Relaxed structures from a DFT study of the reaction Si-O + HCl → Si-Cl + H-O of one molecule with one Si-O bond in organosilicate glass (SiCOH) with two methyl groups to three Si (modelled as Si27C18O45H54)

They can include metastable forms, forms that only their symmetry keeps from distorting, and reference structures, such as a clean host or a free molecule. Many lattices were held, and may come from another functional. Learned potentials proposed many of the starting structures, and made any amorphous part.

A cell of the film with the gas or its products, at a minimum along the reaction's path (18 C, 1 Cl, 55 H, 45 O and 27 Si atoms), relaxed in r2SCAN+rVV10:
146
Lattice="12.1381 -0.1756 0.0355 -0.1779 12.2876 0.3125 0.0369 0.3095 12.2571" pbc="T T T"
O 1.067 7.353 0.194
H 10.759 5.195 0.297
H 4.005 9.572 0.609
C 4.48 10.559 0.559
O 1.998 11.845 0.591
H 9.3 3.099 0.783
Si 10.657 9.421 0.929
O 4.235 1.023 0.994
C 9.93 2.224 0.961
H 5.473 10.488 1.01
H 9.281 1.382 1.225
O 7.154 4.564 1.167
O 4.763 6.918 1.203
H 8.25 9.15 1.212
O 11.784 10.572 1.216
Si 5.623 1.777 1.265
H 11.92 4.384 1.347
C 11.265 5.254 1.265
H 8.699 10.864 1.261
Si 0.064 6.991 1.43
Si 3.406 11.812 1.371
O 11.144 8.04 1.614
C 9.001 9.859 1.577
O 6.734 0.736 1.825
H 10.561 2.44 1.83
Cl 2.542 4.031 1.904
H 10.499 5.184 2.046
H 3.677 3.537 2.295
O 5.449 2.976 2.377
Si 6.525 4.216 2.645
H 8.971 9.834 2.668
Si 4.938 6.847 2.797
O 0.957 6.881 2.779
O 3.163 11.528 2.953
O 5.673 5.469 3.216
O 5.858 8.1 3.271
O 2.126 9.159 3.347
O 6.449 10.675 3.294
O 8.667 0.016 3.439
H 8.455 2.922 3.447
O 3.513 6.913 3.539
Si 6.897 12.221 3.504
H 11.461 11.748 3.588
Si 2.053 7.579 3.72
C 7.833 3.739 3.829
H 8.483 4.594 4.042
H 0.387 1.366 4.114
Si 2.921 10.378 4.055
H 2.062 1.914 4.199
Si 5.851 9.442 4.164
H 10.843 10.205 4.155
O 6.287 0.581 4.447
H 0.755 3.08 4.382
H 10.886 5.993 4.38
C 11.033 11.241 4.457
C 1.061 2.056 4.622
O 4.342 9.812 4.606
H 10.776 7.719 4.747
H 7.393 3.407 4.774
Si 9.464 11.991 5.034
C 10.906 6.726 5.191
H 11.787 11.209 5.249
O 1.606 7.418 5.256
O 2.118 10.949 5.327
O 9.809 1.114 5.511
O 6.744 9.24 5.493
H 10.051 6.535 5.848
O 4.179 0.203 5.967
Si 5.774 0.434 5.996
H 10.244 4.121 5.95
O 8.723 10.915 6.003
Si 0.348 6.815 6.098
Si 1.105 1.827 6.447
H 5.652 2.821 6.509
O 0.713 5.27 6.464
Si 7.394 10.232 6.627
Si 2.681 11.64 6.707
C 9.761 3.661 6.816
H 8.686 3.851 6.755
H 3.82 5.505 6.826
O 1.737 0.401 6.901
Si 10.185 1.875 6.902
C 6.131 1.95 6.968
O 6.315 11.411 6.97
H 7.203 2.135 7.069
O 2.011 3.029 7.078
O 11.773 1.711 7.177
O 0.243 7.712 7.441
Si 1.689 4.547 7.558
H 3.777 9.658 7.615
H 10.152 4.157 7.713
C 3.268 5.474 7.771
H 8.278 8.3 7.78
H 5.716 1.839 7.976
C 3.049 10.385 7.991
O 9.356 1.177 8.114
H 3.077 6.505 8.087
C 7.792 9.228 8.1
H 2.142 9.848 8.278
H 3.908 5.002 8.525
H 6.876 8.964 8.632
H 8.461 9.748 8.79
O 0.812 4.483 8.929
H 3.459 10.853 8.892
H 9.747 7.024 9.018
Si -0.057 7.956 9.007
O 11.824 9.382 9.219
Si 9.414 0.392 9.529
H 10.829 5.733 9.578
C 10.63 6.808 9.63
O 10.163 11.352 9.639
H 6.967 11.763 9.555
H 7.333 4.27 9.655
O 1.294 7.571 9.827
H 2.098 1.836 10.04
H 6.25 7.535 10.009
H 3.298 3.132 10.193
Si 11.275 10.408 10.326
H 7.167 0.826 10.394
C 7.534 12.224 10.371
Si 1.041 4.013 10.47
H 8.188 5.556 10.519
C 2.358 2.74 10.601
C 7.811 4.533 10.606
O 10.092 1.335 10.658
H 8.668 3.866 10.739
H 10.382 7.07 10.664
O 0.336 11.487 10.926
C 6.129 7.883 11.039
H 5.843 8.939 11.013
O 11.736 3.346 11.078
Si 1.817 6.914 11.204
O 3.413 7.119 11.241
H 7.564 11.517 11.208
O 1.448 5.351 11.299
H 7.106 7.81 11.531
H 2.542 2.468 11.643
O 10.605 9.565 11.554
O 5.257 5.27 11.688
Si 11.004 2.075 11.774
H 4.633 11.125 11.757
Si 4.868 6.849 11.885
Si 6.595 4.378 11.969
O 0.034 1.242 12.248
O 6.174 2.8 12.157
Si 0.492 12.059 12.447

A cell of the film with the gas or its products, at a minimum along the reaction's path (18 C, 1 Cl, 55 H, 45 O and 27 Si atoms), relaxed in r2SCAN+rVV10:
146
Lattice="12.1381 -0.1756 0.0355 -0.1779 12.2876 0.3125 0.0369 0.3095 12.2571" pbc="T T T"
H 9.159 3.085 0.338
C 4.444 10.841 0.292
H 10.793 4.915 0.388
C 9.704 2.161 0.54
Si 10.338 9.554 0.503
H 8.976 1.347 0.631
O 0.849 7.235 0.57
H 7.931 9.584 0.732
O 1.85 11.853 0.703
H 5.416 10.678 0.768
O 10.518 7.998 0.905
O 7.224 4.346 0.951
O 11.648 10.421 0.985
H 8.588 11.209 1.027
C 8.755 10.141 1.19
O 4.041 1.013 1.356
Si 5.48 1.742 1.379
C 10.873 5.27 1.42
Si 3.311 11.778 1.393
H 10.193 2.276 1.512
Si 11.609 6.944 1.463
O 6.638 0.655 1.761
H 9.863 5.291 1.842
O 4.751 6.476 1.768
H 11.475 4.541 1.97
H 8.713 9.955 2.265
O 5.58 2.974 2.449
Si 6.895 3.981 2.523
O 3.161 11.097 2.85
H 8.629 2.278 2.98
O 11.985 7.428 2.986
Cl 1.957 5.62 3.118
Si 5.489 6.567 3.2
O 6.411 10.599 3.241
O 6.548 5.351 3.306
O 6.263 7.986 3.32
O 2.235 8.71 3.316
C 8.271 3.201 3.432
H 11.511 11.6 3.413
Si 6.897 12.134 3.409
H 9.12 3.882 3.532
O 8.504 12.152 3.577
Si 1.27 7.487 3.698
H 0.698 1.316 3.915
H 10.842 10.058 3.938
Si 2.986 9.985 3.993
H 2.294 2.057 4.1
H 0.838 3.058 4.228
Si 5.985 9.335 4.161
C 11.055 11.083 4.262
O 6.4 0.53 4.395
H 7.917 2.958 4.438
H 3.732 5.9 4.411
C 1.26 2.075 4.466
O 4.485 6.504 4.469
O 4.426 9.498 4.533
Si 9.524 11.91 4.839
H 10.322 6.418 5.117
H 11.794 11.025 5.069
O 9.974 1.092 5.159
O 2.182 10.611 5.249
O 1.128 7.461 5.286
O 6.843 9.296 5.522
H 10.463 4.132 5.58
Si 5.787 0.39 5.902
H 10.458 7.914 6.04
O 8.803 10.98 5.963
O 4.052 12.282 6.044
C 10.608 6.827 6.09
Si 1.208 1.768 6.283
H 5.527 2.799 6.253
H 8.853 3.889 6.285
C 9.918 3.674 6.407
Si 0.25 6.732 6.447
Si 10.283 1.887 6.541
O 0.753 5.184 6.548
Si 2.728 11.473 6.542
O 1.794 0.293 6.641
Si 7.49 10.301 6.634
C 5.962 1.97 6.821
H 3.938 5.402 6.789
H 9.927 6.419 6.84
O 11.84 1.654 6.925
H 7.012 2.191 7.035
O 6.4 11.468 6.981
O 2.061 2.925 7.063
H 10.26 4.149 7.334
Si 1.791 4.443 7.586
H 3.842 9.606 7.642
O 9.352 1.279 7.732
C 3.396 5.333 7.737
H 5.429 1.908 7.776
O 0.66 7.48 7.818
H 8.453 8.408 7.787
C 3.115 10.365 7.951
H 3.234 6.353 8.105
C 7.915 9.305 8.113
H 2.218 9.855 8.307
H 4.045 4.815 8.454
H 7.003 8.982 8.626
H 8.543 9.839 8.828
H 3.539 10.928 8.789
O 1.025 4.429 9.024
Si 9.624 0.522 9.136
O 11.961 9.406 9.112
O 10.495 11.594 9.124
H 9.934 7.098 9.189
Si 0.138 7.99 9.256
H 7.166 11.881 9.373
H 6.675 4.089 9.484
H 10.962 5.806 9.84
C 10.781 6.887 9.85
Si 11.363 10.584 10.028
O 10.355 1.536 10.17
H 7.733 5.316 10.198
C 7.837 12.251 10.154
H 7.518 0.806 10.338
H 2.277 1.885 10.266
H 8.142 3.598 10.344
C 7.314 4.315 10.345
O 1.386 7.82 10.281
H 3.478 3.17 10.495
Si 1.202 4.061 10.598
H 6.133 7.837 10.64
C 2.508 2.793 10.836
O 0.423 11.515 10.806
H 10.476 7.183 10.859
H 7.971 11.458 10.895
O 10.345 9.948 11.13
O 11.887 3.404 11.181
O 1.55 5.416 11.423
Si 11.011 2.09 11.542
Si 1.796 6.995 11.609
H 4.646 11.687 11.607
C 6.135 7.856 11.735
H 2.614 2.522 11.889
Si 6.349 4.231 11.905
O 5.059 5.235 11.868
O 3.353 7.274 11.9
H 7.119 7.515 12.079
H 6.006 8.893 12.053
O 12.006 0.974 12.181
O 5.838 2.69 12.17
H 4.038 10.178 12.306
Si 4.807 6.766 12.4
Si 0.412 12.005 12.367

A cell of the film after the reaction (18 C, 1 Cl, 55 H, 45 O and 27 Si atoms), relaxed in r2SCAN+rVV10:
146
Lattice="12.1381 -0.1756 0.0355 -0.1779 12.2876 0.3125 0.0369 0.3095 12.2571" pbc="T T T"
H 9.152 3.101 0.29
H 10.79 4.911 0.392
C 9.691 2.177 0.505
Si 10.346 9.559 0.496
H 8.96 1.366 0.592
O 0.853 7.214 0.583
H 7.938 9.596 0.721
O 1.849 11.87 0.699
H 5.407 10.672 0.762
O 10.526 8 0.889
O 7.225 4.346 0.953
O 11.657 10.423 0.979
H 8.603 11.214 1.037
C 8.764 10.143 1.188
O 4.046 1.013 1.359
Si 5.487 1.737 1.382
C 10.857 5.273 1.423
Si 3.31 11.782 1.389
H 10.17 2.298 1.481
Si 11.604 6.942 1.463
O 6.644 0.647 1.762
H 9.842 5.302 1.832
O 4.741 6.463 1.79
H 11.448 4.544 1.985
H 8.718 9.945 2.26
O 5.588 2.967 2.453
Si 6.902 3.975 2.526
O 3.16 11.092 2.84
H 8.637 2.27 2.966
O 11.968 7.434 2.987
Cl 1.94 5.628 3.152
Si 5.492 6.555 3.216
O 6.408 10.588 3.236
O 6.559 5.345 3.312
O 6.267 7.974 3.33
O 2.221 8.713 3.319
C 8.281 3.19 3.426
H 11.525 11.554 3.433
Si 6.9 12.121 3.408
H 9.129 3.87 3.532
O 8.507 12.131 3.578
Si 1.248 7.5 3.709
H 0.659 1.304 3.912
H 10.824 10.022 3.946
Si 2.984 9.986 3.989
H 2.273 2.013 4.068
H 0.843 3.045 4.209
Si 5.982 9.328 4.162
C 11.051 11.043 4.276
O 6.406 0.518 4.395
C 1.246 2.055 4.449
H 7.928 2.937 4.43
H 3.706 5.93 4.402
O 4.495 6.483 4.489
O 4.422 9.489 4.525
Si 9.527 11.89 4.841
O 9.984 1.077 5.146
H 11.781 10.971 5.09
H 10.309 6.447 5.15
O 2.187 10.618 5.246
O 1.098 7.49 5.297
O 6.834 9.299 5.527
H 10.459 4.131 5.562
Si 5.793 0.391 5.903
O 8.802 10.972 5.973
O 4.057 12.287 6.048
C 10.596 6.833 6.133
H 10.437 7.919 6.113
Si 1.208 1.765 6.268
H 5.527 2.801 6.251
H 8.853 3.884 6.279
C 9.919 3.668 6.391
Si 10.287 1.881 6.525
O 0.756 5.195 6.538
Si 0.245 6.742 6.464
Si 2.733 11.476 6.542
O 1.798 0.296 6.639
Si 7.485 10.298 6.642
C 5.974 1.975 6.814
H 3.937 5.417 6.784
O 11.842 1.655 6.914
H 9.925 6.398 6.875
H 7.027 2.201 7.012
O 2.064 2.931 7.033
O 6.402 11.47 6.991
H 10.27 4.139 7.316
Si 1.793 4.443 7.57
H 3.855 9.615 7.641
O 9.352 1.276 7.714
C 3.398 5.332 7.732
H 5.457 1.912 7.778
O 0.673 7.474 7.837
H 8.416 8.387 7.794
C 3.116 10.364 7.947
H 3.234 6.345 8.117
C 7.904 9.298 8.121
H 2.221 9.842 8.291
H 4.049 4.805 8.44
H 6.991 9 8.647
H 8.554 9.822 8.825
H 3.524 10.927 8.794
O 1.024 4.416 9.007
Si 9.632 0.531 9.124
O 11.964 9.414 9.105
O 10.501 11.6 9.114
H 9.942 7.107 9.201
Si 0.146 8.001 9.267
H 7.182 11.869 9.388
H 6.656 4.099 9.486
H 10.971 5.816 9.852
C 10.789 6.897 9.863
Si 11.368 10.593 10.021
O 10.372 1.554 10.142
H 7.707 5.333 10.198
C 7.85 12.267 10.157
H 7.523 0.832 10.317
H 2.288 1.889 10.251
H 8.133 3.618 10.333
C 7.298 4.327 10.343
O 1.389 7.849 10.301
H 3.487 3.175 10.481
Si 1.211 4.063 10.583
H 6.161 7.818 10.675
C 2.518 2.796 10.822
O 0.428 11.525 10.799
H 10.484 7.193 10.871
H 7.991 11.497 10.921
O 10.348 9.96 11.123
O 11.899 3.413 11.18
O 1.564 5.426 11.392
Si 11.014 2.1 11.525
Si 1.802 7 11.613
H 4.651 11.703 11.605
C 6.143 7.849 11.769
H 2.625 2.523 11.875
Si 6.345 4.231 11.91
O 5.052 5.232 11.883
O 3.358 7.28 11.916
H 7.121 7.514 12.134
H 6.005 8.889 12.074
O 11.995 0.977 12.173
O 5.842 2.688 12.174
H 4.028 10.191 12.282
Si 4.806 6.762 12.421
Si 0.413 12.014 12.36
C 4.477 11.157 12.539

A cell of the film after the gas was taken out (18 C, 54 H, 45 O and 27 Si atoms), relaxed in r2SCAN+rVV10:
144
Lattice="12.1381 -0.1756 0.0355 -0.1779 12.2876 0.3125 0.0369 0.3095 12.2571" pbc="T T T"
O 1.067 7.308 0.197
H 10.797 5.135 0.355
H 9.249 3.174 0.636
H 3.934 9.64 0.6
C 4.396 10.634 0.564
O 1.888 11.865 0.722
C 9.79 2.243 0.817
H 9.056 1.444 0.964
Si 10.633 9.324 1.021
H 5.4 10.565 0.99
O 4.105 1.073 1.096
O 7.101 4.566 1.106
O 4.652 6.854 1.234
Si 5.504 1.836 1.302
C 11.324 5.184 1.312
O 11.697 10.535 1.298
H 11.987 4.317 1.366
H 8.254 8.906 1.374
H 8.595 10.644 1.365
Si 3.327 11.842 1.448
Si 0.118 6.925 1.467
O 11.203 7.971 1.7
C 8.968 9.671 1.699
O 6.636 0.776 1.801
H 10.34 2.359 1.757
H 10.575 5.098 2.108
O 5.417 3.03 2.404
Si 6.531 4.224 2.615
O 1.06 6.792 2.782
Si 4.953 6.841 2.812
H 8.965 9.676 2.792
O 3.139 11.499 3.025
O 5.776 5.52 3.228
O 5.844 8.143 3.187
O 6.409 10.71 3.239
O 8.642 0.046 3.328
H 8.461 2.881 3.342
O 2.167 9.1 3.392
H 11.483 11.926 3.516
Si 6.86 12.254 3.454
O 3.566 6.859 3.638
C 7.886 3.722 3.74
Si 2.097 7.522 3.769
H 8.573 4.558 3.912
H 0.663 1.457 3.961
Si 5.87 9.459 4.117
Si 2.938 10.331 4.112
H 10.952 10.345 4.064
H 2.303 2.075 4.198
H 0.924 3.178 4.307
O 6.305 0.581 4.447
H 10.893 5.982 4.38
C 11.066 11.39 4.371
C 1.264 2.161 4.538
O 4.378 9.794 4.641
H 7.482 3.415 4.71
H 10.791 7.712 4.727
Si 9.456 12.068 4.92
C 10.901 6.723 5.185
H 11.799 11.404 5.185
O 1.6 7.368 5.29
O 9.764 1.206 5.379
O 6.831 9.241 5.394
O 2.129 10.861 5.398
H 10.027 6.546 5.82
O 8.755 10.978 5.903
O 4.202 0.149 5.96
Si 5.797 0.39 5.991
H 10.125 4.19 6.05
Si 0.321 6.809 6.128
Si 1.166 1.889 6.358
H 5.726 2.777 6.522
O 0.66 5.271 6.542
Si 7.466 10.23 6.541
Si 2.682 11.639 6.733
O 1.749 0.45 6.833
Si 10.188 1.876 6.804
H 3.784 5.571 6.813
C 9.685 3.641 6.887
H 8.602 3.79 6.866
O 6.35 11.356 6.934
O 11.792 1.777 6.977
C 6.153 1.886 6.994
H 7.225 2.03 7.142
O 2.038 3.063 7.081
O 0.193 7.735 7.453
Si 1.694 4.564 7.595
H 8.703 8.472 7.63
H 10.079 4.079 7.811
C 3.255 5.528 7.771
H 3.728 9.711 7.804
O 9.455 1.018 7.976
H 5.689 1.78 7.982
C 7.949 9.192 7.966
H 3.051 6.554 8.094
C 3.005 10.473 8.111
H 7.085 8.632 8.335
H 2.083 9.972 8.418
H 3.923 5.069 8.51
H 8.377 9.767 8.791
O 0.867 4.458 8.993
H 9.712 6.921 9.021
H 3.406 10.998 8.985
Si 12.037 7.735 9.066
O 11.773 9.328 9.299
Si 9.456 0.409 9.474
H 7.185 4.221 9.601
H 10.827 5.662 9.588
C 10.598 6.732 9.634
H 6.99 11.808 9.597
O 1.251 7.491 9.83
O 10.119 11.3 9.77
H 2.086 1.774 10.067
H 6.28 7.732 10.11
H 7.197 1.044 10.193
H 3.349 3.011 10.2
C 7.55 12.386 10.34
Si 11.23 10.337 10.425
O 10.185 1.462 10.467
Si 1.134 3.99 10.526
C 7.696 4.447 10.544
H 8.139 5.444 10.452
C 2.4 2.664 10.625
H 8.508 3.724 10.661
H 10.343 6.991 10.668
O 0.301 11.409 11.021
O 11.836 3.369 11.181
Si 1.849 6.904 11.206
O 3.426 7.238 11.207
C 6.165 7.965 11.173
O 1.625 5.311 11.345
H 5.928 9.029 11.264
H 7.536 11.833 11.286
O 5.205 5.327 11.629
O 10.573 9.474 11.646
Si 10.985 2.099 11.724
H 2.593 2.374 11.661
H 7.131 7.791 11.66
H 4.518 11.23 11.766
Si 6.497 4.374 11.931
Si 4.851 6.901 11.896
O 5.998 2.826 12.152
O 12.039 1.012 12.312
Si 0.402 12.022 12.53
